Relaxed point defects in CdZnGe2P4 (I-4)

Each is one defect in a periodic cell, named by the atoms that it adds and removes. Nearby atoms may have rearranged, and its site needn't be the most stable one. Unless it was free, the lattice is the bulk crystal's, which may come from another functional.

One interstitial C atom (CCd6Ge12P24Zn6, charge +2), loosely relaxed in HSE06:
49
Lattice="2.7972 -8.3916 -5.4084 2.7972 8.3916 -5.4084 8.3916 -2.7972 5.4084" pbc="T T T"
Zn 5.599 -2.711 -8.158
Zn 5.578 2.784 -8.089
P 4.268 -4.277 -6.861
P 6.92 -1.215 -6.815
P 4.265 1.315 -6.777
Cd 8.434 -2.728 -5.467
Ge 5.579 -5.542 -5.429
Cd 2.815 -2.767 -5.437
Ge 5.577 0.015 -5.381
Ge 11.063 0.132 -5.389
Cd 2.832 2.831 -5.358
Cd 8.327 2.807 -5.359
P 4.171 -6.848 -4.128
P 6.894 -4.202 -4.067
P 12.498 -4.174 -4.051
P 4.311 -1.338 -3.993
P 9.886 -1.29 -3.997
P 6.877 1.318 -3.959
P 4.377 4.299 -3.942
Zn 8.635 4.91 -2.848
Zn 8.397 -5.495 -2.743
Ge 5.617 -2.789 -2.724
Ge 11.223 -2.732 -2.726
Zn 2.817 -0.031 -2.691
Zn 8.394 -0.003 -2.662
Ge 5.589 2.745 -2.667
Ge 5.418 -8.118 -2.634
Ge 11.356 2.667 -2.648
P 9.414 -9.486 -1.642
P 9.786 -4.049 -1.46
P 7.012 -6.941 -1.434
P 4.164 -4.07 -1.411
P 7.066 -1.545 -1.382
P 4.098 1.485 -1.36
P 9.764 1.501 -1.393
P 7.057 4.034 -1.4
P 1.52 -1.511 -1.342
Ge 2.891 -2.816 0.035
Ge 8.471 -2.798 -0.038
Cd 5.724 0.073 -0.048
Ge 8.452 2.819 -0.006
P 7.413 -4.392 1.278
P 9.767 -7.103 1.367
P 9.701 -1.476 1.421
P 7.136 1.538 1.403
P 4.055 -1.214 1.664
C 5.474 -1.513 2.493
Ge 8.45 0.065 2.592
Cd 8.257 -2.753 5.201

One interstitial C atom (CCd6Ge12P24Zn6, charge +1, atomic moments summing to 0.5 μB), loosely relaxed in HSE06:
49
Lattice="2.7972 -8.3916 -5.4084 2.7972 8.3916 -5.4084 8.3916 -2.7972 5.4084" pbc="T T T"
Zn 5.607 -2.733 -8.155
Zn 5.615 2.792 -8.088
P 4.26 -4.257 -6.855
P 6.931 -1.236 -6.832
P 4.274 1.312 -6.789
Cd 8.44 -2.734 -5.466
Ge 5.567 -5.537 -5.433
Cd 2.81 -2.758 -5.421
Ge 5.587 0.001 -5.403
Cd 2.846 2.832 -5.363
Cd 8.341 2.804 -5.384
P 4.183 -6.872 -4.125
P 6.886 -4.201 -4.061
P 12.495 -4.193 -4.046
P 4.315 -1.325 -3.986
P 9.905 -1.3 -4.001
P 6.867 1.321 -3.981
P 4.382 4.308 -3.963
Zn 8.567 4.853 -2.815
Ge 5.465 -8.193 -2.689
Zn 8.389 -5.509 -2.739
Ge 5.61 -2.789 -2.711
Ge 11.222 -2.751 -2.718
Zn 2.779 -0.024 -2.701
Zn 8.402 0.002 -2.687
Ge 5.559 2.747 -2.697
Ge 11.366 2.678 -2.64
P 9.459 -9.521 -1.628
P 7.016 -6.978 -1.439
P 4.148 -4.035 -1.377
P 9.764 -4.041 -1.438
P 7.065 -1.522 -1.393
P 4.061 1.523 -1.42
P 9.769 1.501 -1.401
P 7.019 3.976 -1.372
P 1.526 -1.507 -1.315
Cd 5.704 0.147 -0.124
Ge 8.302 -8.281 0.007
Ge 8.447 -2.774 -0.017
Ge 8.447 2.791 0.008
Ge 2.937 -2.733 0.118
P 7.393 -4.381 1.304
P 9.771 -7.105 1.38
P 9.69 -1.442 1.422
P 7.13 1.533 1.405
P 4.193 -1.089 1.537
C 5.441 -1.611 2.611
Ge 8.41 0.071 2.638
Cd 8.229 -2.741 5.19

One interstitial C atom (CCd6Ge12P24Zn6), loosely relaxed in HSE06:
49
Lattice="2.7972 -8.3916 -5.4084 2.7972 8.3916 -5.4084 8.3916 -2.7972 5.4084" pbc="T T T"
Zn 5.631 -2.729 -8.169
P 4.299 -4.218 -6.86
P 6.927 -1.236 -6.852
P 4.286 1.305 -6.807
Cd 8.456 -2.723 -5.494
Ge 5.575 -5.518 -5.442
Cd 2.819 -2.759 -5.415
Ge 5.591 -0.012 -5.412
Cd 2.864 2.832 -5.374
Cd 8.376 2.805 -5.396
P 4.172 -6.851 -4.148
P 6.903 -4.197 -4.057
P 12.493 -4.194 -4.05
P 4.321 -1.321 -3.972
P 9.914 -1.302 -4.007
P 6.869 1.323 -4.001
P 4.398 4.318 -3.984
Ge 5.47 -8.222 -2.75
Zn 8.486 4.843 -2.758
Zn 2.826 -5.577 -2.689
Zn 8.392 -5.53 -2.736
Ge 5.625 -2.788 -2.703
Ge 11.213 -2.761 -2.714
Zn 2.75 -0.023 -2.709
Zn 8.409 0.006 -2.699
Ge 5.534 2.729 -2.718
P 9.431 -9.576 -1.658
P 7.013 -7.012 -1.455
P 4.157 -4.024 -1.368
P 9.75 -4.044 -1.42
P 7.076 -1.505 -1.39
P 4.039 1.524 -1.444
P 9.773 1.5 -1.401
P 1.528 -1.512 -1.309
P 6.976 3.907 -1.343
Cd 5.703 0.177 -0.134
Ge 8.328 -8.312 -0.022
Ge 8.443 -2.758 0.007
Ge 8.44 2.765 0.028
Ge 2.975 -2.69 0.137
P 9.757 -7.096 1.378
P 7.357 -4.336 1.35
P 9.699 -1.414 1.42
P 7.154 1.511 1.433
P 4.261 -1.06 1.511
C 5.352 -1.635 2.713
Ge 8.41 0.056 2.72
Ge 8.561 -5.701 2.761
Cd 8.212 -2.731 5.169

One interstitial C atom (CCd6Ge12P24Zn6, charge +4), loosely relaxed in HSE06:
49
Lattice="2.7972 -8.3916 -5.4084 2.7972 8.3916 -5.4084 8.3916 -2.7972 5.4084" pbc="T T T"
Zn 6.058 -2.692 -8.238
Ge 8.441 -0.009 -8.067
Zn 5.591 2.829 -8.07
P 4.093 -4.152 -7.18
P 4.229 1.316 -6.82
P 6.949 -1.208 -6.749
Cd 8.426 -2.77 -5.436
Ge 5.527 0.038 -5.404
Ge 11.212 -0.031 -5.392
Ge 5.897 -5.757 -5.099
P 6.879 1.325 -4.053
P 4.327 4.164 -4.143
P 4.327 -1.35 -3.998
P 9.887 -1.327 -4.018
P 4.326 -6.923 -3.915
P 12.24 -4.463 -3.9
P 6.976 -4.166 -3.948
C 11.751 -5.977 -3.027
Zn 8.358 0 -2.769
Ge 5.606 2.784 -2.8
Ge 5.598 -2.771 -2.655
Zn 2.745 -0.101 -2.718
Zn 8.389 -5.564 -2.613
Ge 11.103 -2.715 -2.637
P 9.735 1.493 -1.537
P 4.013 1.619 -1.505
P 6.961 4.144 -1.54
P 7.133 -7.134 -1.412
P 4.187 -4.112 -1.406
P 9.691 -4.037 -1.376
P 1.471 -1.598 -1.403
P 7.072 -1.452 -1.391
P 9.667 -9.87 -1.289
Ge 8.354 2.848 -0.329
Cd 5.292 -0.135 -0.242
Cd 5.636 -5.635 -0.022
Ge 2.85 -2.843 -0.037
Ge 8.335 -2.789 0.027
Cd 0.175 -0.043 0.008
Cd 11.073 -0.003 -0.046
Cd 11.147 -5.513 0.051
P 9.734 -7.092 1.367
P 7.108 -4.17 1.389
P 4.062 -1.482 1.431
P 9.694 -1.523 1.4
P 7.542 1.68 1.609
Ge 8.429 -5.617 2.629
Zn 5.611 -2.831 2.63
Ge 8.313 -0.293 2.768

One interstitial C atom (CCd6Ge12P24Zn6, charge +3, atomic moments summing to 0.5 μB), loosely relaxed in HSE06:
49
Lattice="2.7972 -8.3916 -5.4084 2.7972 8.3916 -5.4084 8.3916 -2.7972 5.4084" pbc="T T T"
Zn 6.059 -2.752 -8.124
Zn 5.596 2.798 -8.066
P 4.177 -4.139 -7.272
P 4.221 1.302 -6.804
P 6.999 -1.207 -6.731
Cd 8.412 -2.808 -5.385
Ge 5.548 0.026 -5.407
Ge 11.227 -0.042 -5.387
Ge 5.606 -5.583 -5.254
P 4.352 4.205 -4.137
P 6.919 -4.224 -3.968
P 4.331 -1.358 -4.008
P 9.894 -1.333 -4.011
P 6.872 1.328 -4.037
P 4.326 -6.946 -3.896
P 12.251 -4.482 -3.881
C 11.696 -6.004 -3.072
Zn 8.368 0.001 -2.762
Ge 5.575 2.782 -2.789
Ge 5.662 -8.394 -2.66
Ge 5.621 -2.776 -2.673
Zn 2.787 -0.063 -2.715
Zn 8.344 -5.57 -2.64
Ge 11.108 -2.737 -2.643
P 9.738 1.503 -1.522
P 3.998 1.643 -1.475
P 6.956 4.145 -1.542
P 7.138 -7.142 -1.393
P 4.197 -4.109 -1.417
P 9.679 -4.059 -1.395
P 1.494 -1.578 -1.412
P 7.069 -1.447 -1.386
P 9.703 -9.878 -1.274
Ge 8.342 2.857 -0.31
Cd 5.327 -0.058 -0.222
Cd 5.632 -5.636 -0.014
Cd 11.172 -5.541 0.013
Ge 2.879 -2.823 -0.043
Ge 8.34 -2.798 0.012
Cd 11.095 0.016 -0.02
Cd 0.18 -0.076 0.054
P 9.749 -7.096 1.371
P 7.117 -4.171 1.394
P 4.099 -1.462 1.422
P 9.697 -1.534 1.383
P 7.465 1.653 1.597
Ge 8.446 -5.616 2.636
Zn 5.621 -2.823 2.64
Ge 8.34 -0.291 2.761
